Relaxed structures: P63/mmc WS2(0001) on C2/m As2Te3(201)

12 cells of WS2(0001) on 2 of As2Te3(201), with [5-1-40] along [010]; the film is strained by +3.7% and −4.2% in the plane and +0.9% along its normal. The learned potential PET-MAD placed the film on the substrate, for up to three pairs of terminations. DFT then relaxed up to 6 Å on each side of the interface, with the rest of the substrate held and the rest of the film rigid, and the same atoms of each slab alone.

The strained slab of P63/mmc WS2(0001) alone (96 S and 48 W atoms), relaxed in r2SCAN+rVV10:
144
Lattice="-8.0433 0 0 -2.0108 -12.8839 0 0 0 35.84" pbc="T T F"
S -5.687 -11.942 7.031
S -2.838 -10.868 7.031
S -8.032 -9.795 7.031
S -5.184 -8.721 7.031
S -2.335 -7.647 7.031
S -7.53 -6.574 7.031
S -4.681 -5.5 7.031
S -1.833 -4.426 7.031
S -7.027 -3.353 7.031
S -4.179 -2.279 7.031
S -1.33 -1.205 7.031
S -6.524 -0.132 7.03
W -3.943 -12.311 8.597
W -9.138 -11.237 8.597
W -6.289 -10.163 8.598
W -3.44 -9.09 8.597
W -8.635 -8.016 8.597
W -5.786 -6.942 8.597
W -2.938 -5.869 8.598
W -8.132 -4.795 8.597
W -5.284 -3.721 8.598
W -2.435 -2.648 8.597
W -7.63 -1.574 8.598
W -4.781 -0.5 8.598
S -5.692 -11.937 10.162
S -2.843 -10.863 10.162
S -8.038 -9.79 10.162
S -5.189 -8.716 10.162
S -2.341 -7.643 10.162
S -7.535 -6.569 10.162
S -4.686 -5.495 10.162
S -1.838 -4.421 10.162
S -7.033 -3.348 10.162
S -4.184 -2.274 10.162
S -1.335 -1.2 10.162
S -6.53 -0.127 10.162
S -3.856 -12.346 13.218
S -9.05 -11.273 13.218
S -6.202 -10.199 13.218
S -3.353 -9.125 13.218
S -8.547 -8.052 13.218
S -5.699 -6.978 13.218
S -2.85 -5.904 13.218
S -8.045 -4.831 13.218
S -5.196 -3.757 13.218
S -2.348 -2.683 13.218
S -7.542 -1.61 13.218
S -4.694 -0.536 13.218
W -5.603 -11.975 14.783
W -2.755 -10.901 14.783
W -7.949 -9.828 14.783
W -5.101 -8.754 14.783
W -2.252 -7.68 14.783
W -7.446 -6.606 14.783
W -4.598 -5.533 14.783
W -1.749 -4.459 14.783
W -6.944 -3.385 14.783
W -4.095 -2.312 14.783
W -1.246 -1.238 14.783
W -6.441 -0.165 14.783
S -3.856 -12.345 16.349
S -9.051 -11.271 16.349
S -6.202 -10.197 16.349
S -3.354 -9.124 16.349
S -8.548 -8.05 16.349
S -5.7 -6.976 16.349
S -2.851 -5.903 16.349
S -8.046 -4.829 16.349
S -5.197 -3.755 16.349
S -2.348 -2.682 16.349
S -7.543 -1.608 16.349
S -4.694 -0.534 16.349
S -5.601 -11.97 19.486
S -2.752 -10.896 19.486
S -7.947 -9.823 19.486
S -5.098 -8.749 19.486
S -2.249 -7.675 19.486
S -7.444 -6.602 19.486
S -4.595 -5.528 19.486
S -1.747 -4.454 19.486
S -6.941 -3.381 19.486
S -4.093 -2.307 19.486
S -1.244 -1.233 19.486
S -6.439 -0.16 19.486
W -3.853 -12.341 21.051
W -9.048 -11.268 21.051
W -6.199 -10.194 21.051
W -3.35 -9.12 21.051
W -8.545 -8.047 21.051
W -5.696 -6.973 21.051
W -2.848 -5.899 21.051
W -8.042 -4.826 21.051
W -5.194 -3.752 21.051
W -2.345 -2.678 21.051
W -7.54 -1.605 21.051
W -4.691 -0.531 21.051
S -5.599 -11.972 22.617
S -2.751 -10.898 22.617
S -7.945 -9.825 22.617
S -5.097 -8.751 22.617
S -2.248 -7.677 22.617
S -7.442 -6.603 22.617
S -4.594 -5.53 22.617
S -1.745 -4.456 22.617
S -6.94 -3.382 22.617
S -4.091 -2.309 22.617
S -1.242 -1.235 22.617
S -6.437 -0.161 22.617
S -3.807 -12.362 25.679
S -9.001 -11.288 25.679
S -6.153 -10.215 25.679
S -3.304 -9.141 25.679
S -8.499 -8.067 25.679
S -5.65 -6.994 25.679
S -2.801 -5.92 25.679
S -7.996 -4.846 25.679
S -5.147 -3.773 25.679
S -2.299 -2.699 25.679
S -7.493 -1.625 25.679
S -4.644 -0.552 25.679
W -5.556 -11.991 27.244
W -2.707 -10.918 27.244
W -7.902 -9.844 27.244
W -5.053 -8.77 27.244
W -2.204 -7.696 27.244
W -7.399 -6.623 27.244
W -4.55 -5.549 27.244
W -1.702 -4.476 27.244
W -6.896 -3.402 27.244
W -4.048 -2.328 27.244
W -1.199 -1.254 27.244
W -6.394 -0.181 27.244
S -3.809 -12.36 28.81
S -9.004 -11.286 28.81
S -6.155 -10.212 28.81
S -3.306 -9.139 28.81
S -8.501 -8.065 28.81
S -5.652 -6.991 28.81
S -2.804 -5.918 28.81
S -7.998 -4.844 28.81
S -5.15 -3.77 28.81
S -2.301 -2.697 28.81
S -7.496 -1.623 28.81
S -4.647 -0.549 28.81
